Relaxed structures: C2/c SrAl4O7(100) on P42/mnm GeO2(100)

1 cell of SrAl4O7(100) on 4 of GeO2(100), with [001] along [001]; the film is strained by +3.9% and −2.4% in the plane and −0.4% along its normal. The learned potential PET-MAD placed the film on the substrate, for up to three pairs of terminations. DFT then relaxed up to 6 Å on each side of the interface, with the rest of the substrate held and the rest of the film rigid, and the same atoms of each slab alone.

The interface (24 Al, 32 Ge, 106 O and 6 Sr atoms), relaxed in r2SCAN+rVV10:
168
Lattice="5.7505 0 0 0 8.7991 0 0 0 50.4" pbc="T T F"
O 2.874 1.603 7.491
O 5.75 1.603 7.491
O 2.874 6.002 7.491
O 5.75 6.002 7.491
Ge 1.437 2.125 8.464
Ge 4.312 2.125 8.464
Ge 1.437 6.524 8.464
Ge 4.312 6.524 8.464
O 0 3.203 9.234
O 2.875 3.203 9.234
O 0 7.603 9.234
O 2.875 7.603 9.234
O 1.438 0.923 9.848
O 4.313 0.923 9.848
O 1.438 5.323 9.848
O 4.313 5.323 9.848
Ge 0 0.002 10.662
Ge 2.875 0.002 10.662
Ge 0 4.402 10.662
Ge 2.875 4.402 10.662
O 1.438 3.545 11.507
O 4.313 3.545 11.507
O 1.438 7.944 11.507
O 4.313 7.944 11.507
O 0 1.345 12.014
O 2.875 1.345 12.014
O 0 5.744 12.014
O 2.875 5.744 12.014
Ge 1.438 2.2 12.865
Ge 4.313 2.2 12.865
Ge 1.438 6.599 12.865
Ge 4.313 6.599 12.865
O 0 3.055 13.721
O 2.875 3.055 13.721
O 0 7.455 13.721
O 2.875 7.455 13.721
O 1.438 0.856 14.209
O 4.313 0.856 14.209
O 1.438 5.255 14.209
O 4.313 5.255 14.209
Ge 0 0 15.065
Ge 2.875 0 15.065
Ge 0 4.4 15.065
Ge 2.875 4.4 15.065
O 1.438 3.544 15.92
O 4.313 3.544 15.92
O 1.438 7.943 15.92
O 4.313 7.943 15.92
O 0 1.344 16.409
O 2.875 1.344 16.409
O 0 5.744 16.409
O 2.875 5.744 16.409
Ge 1.438 2.2 17.265
Ge 4.313 2.2 17.265
Ge 1.438 6.599 17.265
Ge 4.313 6.599 17.265
O 0 3.055 18.12
O 2.875 3.055 18.12
O 0 7.455 18.12
O 2.875 7.455 18.12
O 1.438 0.856 18.609
O 4.313 0.856 18.609
O 1.438 5.255 18.609
O 4.313 5.255 18.609
Ge 0 0 19.464
Ge 2.875 0 19.464
Ge 0 4.4 19.464
Ge 2.875 4.4 19.464
O 1.436 3.526 20.322
O 4.318 3.52 20.336
O 1.434 7.94 20.267
O 4.317 7.951 20.284
O 2.881 5.749 20.788
O 5.739 5.747 20.799
O 0.005 1.31 20.881
O 2.881 1.306 20.874
Ge 1.436 6.63 21.616
Ge 4.306 6.651 21.639
Ge 1.43 2.17 21.707
Ge 4.339 2.177 21.72
O 0.016 7.528 22.421
O 2.856 7.549 22.405
O 2.87 3.055 22.487
O 0.037 3.114 22.569
O 1.462 5.342 22.976
O 4.28 5.332 22.995
O 1.446 0.97 23.21
O 4.324 0.984 23.204
Ge 2.914 4.338 23.704
Ge 0.018 4.526 23.878
Ge 2.896 8.698 23.938
Ge 5.745 8.697 23.932
O 4.314 7.728 24.486
O 4.288 3.561 24.688
O 1.446 7.843 24.676
O 1.666 4.043 24.944
O 5.523 5.524 25.364
O 2.966 0.53 25.912
O 5.732 0.69 25.915
Al 4.465 4.147 26.424
Al 1.343 5.325 26.381
Al 1.456 8.63 26.562
Al 4.288 1.321 26.779
Sr 4.517 7.211 26.8
O 3.112 5.247 27.004
O 1.179 6.959 27.062
O 3.87 2.827 27.329
O 0.301 4.22 27.302
O 1.659 0.307 28.37
O 4.544 0.496 28.393
Al 3.042 5.412 28.86
Al 0.191 3.927 29.011
O 3.566 7.021 29.216
Al 3.112 8.678 29.344
Al 0.283 0.81 29.408
O 4.392 4.529 29.561
O 1.529 4.968 29.566
O 0.598 2.444 29.728
O 5.624 0.03 30.915
O 2.748 0.518 30.916
Sr 2.75 3.006 30.916
Sr 5.623 6.342 30.915
Al 5.28 0.785 32.441
O 1.11 4.332 32.42
O 3.986 5.016 32.42
Al 2.404 8.561 32.441
O 4.692 2.395 32.453
O 1.814 6.952 32.457
Al 5.251 3.925 33.011
Al 2.377 5.422 33.012
O 1.151 0.767 33.272
O 4.026 8.581 33.271
O 5.35 4.181 34.782
O 2.475 5.165 34.782
Al 1.249 1.024 35.041
Al 4.124 8.324 35.042
O 5.389 0.619 35.631
O 1.811 2.553 35.6
Al 1.221 4.162 35.614
Al 4.097 5.186 35.613
O 4.686 6.795 35.6
O 2.515 8.731 35.634
Sr 3.752 1.942 37.138
O 3.753 4.43 37.138
O 0.877 4.918 37.139
Sr 0.878 7.405 37.139
O 0.059 2.494 38.313
Al 0.593 4.086 38.625
O 2.121 0.509 38.657
Al 3.426 5.096 38.718
O 4.936 8.718 38.684
O 2.85 6.715 38.909
Al 0.501 1.035 39.072
Al 3.374 8.293 39.385
O 2.174 4.052 39.521
O 5.045 4.923 39.509
O 0.479 1.095 40.804
Al 5.144 5.365 41.233
Al 2.306 3.945 41.35
O 3.396 8.697 41.269
O 5.567 7.044 41.388
Al 5.273 8.7 41.721
O 3.519 5.142 41.79
Al 1.949 0.993 41.865
O 0.807 4.635 41.933
O 2.741 2.454 42.035
Sr 1.912 6.69 42.641
O 0.882 0.076 42.961

The strained slab of C2/c SrAl4O7(100) alone (24 Al, 42 O and 6 Sr atoms), relaxed in r2SCAN+rVV10:
72
Lattice="5.7505 0 0 0 8.7991 0 0 0 32" pbc="T T F"
O 5.627 4.908 7.065
Sr 4.596 7.089 7.385
O 3.775 2.526 7.988
O 5.702 0.34 8.091
Al 4.562 3.99 8.162
O 2.989 8.641 8.225
Al 1.231 5.083 8.308
O 0.943 6.738 8.633
Al 4.205 1.034 8.674
O 3.109 5.084 8.762
Al 1.368 8.414 8.794
O 0.281 3.885 9.225
O 1.468 0.052 10.517
O 4.336 0.928 10.503
Al 3.14 5.491 10.643
Al 0.262 3.941 10.958
O 3.665 7.068 11.118
O 1.577 5.064 11.337
Al 3.086 8.686 11.312
Al 0.17 0.888 11.403
O 4.394 4.472 11.366
O 0.709 2.48 11.706
O 5.634 0.061 12.889
O 2.758 0.549 12.89
Sr 2.759 3.037 12.89
Sr 5.633 6.373 12.89
Al 5.29 0.817 14.415
O 4.701 2.426 14.427
O 1.119 4.363 14.394
O 3.995 5.047 14.395
O 1.824 6.983 14.431
Al 2.414 8.592 14.415
Al 5.26 3.956 14.986
Al 2.386 5.453 14.986
O 1.161 0.798 15.246
O 4.035 8.612 15.245
O 5.36 4.213 16.756
O 2.485 5.196 16.756
Al 1.258 1.055 17.016
Al 4.133 8.355 17.016
O 5.399 0.65 17.605
O 1.82 2.584 17.574
Al 1.23 4.193 17.588
Al 4.107 5.217 17.587
O 4.696 6.826 17.574
O 2.524 8.762 17.608
Sr 3.761 1.973 19.112
O 3.762 4.461 19.112
O 0.886 4.949 19.113
Sr 0.888 7.437 19.113
O 0.069 2.525 20.287
O 2.131 0.54 20.631
Al 0.602 4.117 20.599
Al 3.435 5.127 20.692
O 4.945 8.75 20.658
O 2.86 6.746 20.883
Al 0.511 1.067 21.046
Al 3.384 8.324 21.36
O 2.184 4.083 21.495
O 5.054 4.954 21.483
O 0.489 1.126 22.778
Al 5.153 5.396 23.206
O 3.406 8.728 23.243
Al 2.316 3.976 23.324
O 5.577 7.075 23.362
Al 5.282 8.731 23.695
Al 1.959 1.024 23.84
O 3.528 5.173 23.764
O 0.816 4.666 23.907
O 2.751 2.486 24.009
Sr 1.922 6.721 24.615
O 0.891 0.108 24.936
